Relaxed structures from a DFT study of the aqueous cleavage of the Ge-Si bond of GeH-Si at a corner of a ten-atom cage cut from silicon and capped with H, as on a (111) face, with Si elsewhere (a cluster model of SiGe) by HF2⁻; 3 further explicit waters

They can include metastable forms and fragments. Learned potentials proposed many of the starting structures.

The reactants' complex (2 F, 1 Ge, 23 H, 3 O and 9 Si atoms, charge -1, singlet), relaxed in B3LYP-D4 in a continuum of water:
38
pbc="F F F"
Si -0.27 3.048 2.12
Si -0.922 3.852 0.012
Si -2.979 2.88 -0.57
Si -2.789 0.541 -0.63
Si -2.113 -0.23 1.482
Si -0.047 0.71 2.079
Si 1.61 0.163 0.512
Ge 0.92 0.895 -1.66
Si 0.689 3.279 -1.596
Si -1.198 -0.053 -2.248
F 3.83 -3.521 -0.373
F 3.389 -3.586 1.868
O 1.739 -3.108 -1.937
O 0.701 -3.395 2.361
O -0.351 -3.629 -0.23
H 1.025 3.669 2.516
H -1.29 3.441 3.133
H -1.074 5.335 0.072
H -4.015 3.274 0.425
H -3.415 3.384 -1.903
H -4.113 -0.056 -0.977
H -3.136 0.159 2.494
H -2.028 -1.716 1.473
H 0.349 0.228 3.434
H 1.877 -1.294 0.508
H 2.874 0.863 0.875
H 1.984 0.494 -2.712
H 1.996 3.904 -1.252
H 0.275 3.791 -2.931
H -1.094 -1.534 -2.345
H -1.617 0.462 -3.581
H 3.606 -3.551 0.772
H 2.541 -3.227 -1.366
H 1.767 -2.183 -2.222
H 0.308 -3.451 1.461
H 1.668 -3.45 2.205
H 0.367 -3.391 -0.869
H -1.062 -2.995 -0.402

The products' complex (2 F, 1 Ge, 23 H, 3 O and 9 Si atoms, charge -1, singlet), relaxed in B3LYP-D4 in a continuum of water:
38
pbc="F F F"
Si 1.354 1.146 -1
Si -0.223 2.112 0.441
Si -1.988 2.832 -0.931
Si -2.922 1.081 -2.187
Si -1.275 -0.126 -3.347
Si 0.491 -0.812 -1.959
Si -0.22 -2.449 -0.426
Ge -0.489 -1.598 1.793
Si -1.003 0.709 2.162
Si -4.124 -0.356 -0.783
F 1.549 -0.8 1.437
F -2.191 -2.359 2.202
O 2.855 1.109 2.659
O 3.599 -1.879 0.223
O 5.21 0.044 1.519
H 2.695 0.975 -0.393
H 1.517 2.113 -2.129
H 0.368 3.333 1.066
H -3.062 3.468 -0.115
H -1.471 3.868 -1.871
H -3.88 1.659 -3.176
H -0.724 0.743 -4.427
H -1.911 -1.302 -4.005
H 1.528 -1.421 -2.845
H -1.488 -3.066 -0.906
H 0.806 -3.529 -0.386
H 0.216 -2.356 2.934
H -0.355 1.128 3.436
H -2.471 0.897 2.334
H -3.214 -0.97 0.212
H -4.766 -1.444 -1.568
H -5.186 0.386 -0.052
H 2.755 0.973 3.613
H 2.315 0.39 2.238
H 3.688 -2.788 0.543
H 2.791 -1.523 0.678
H 4.759 -0.681 1.033
H 4.467 0.491 1.983
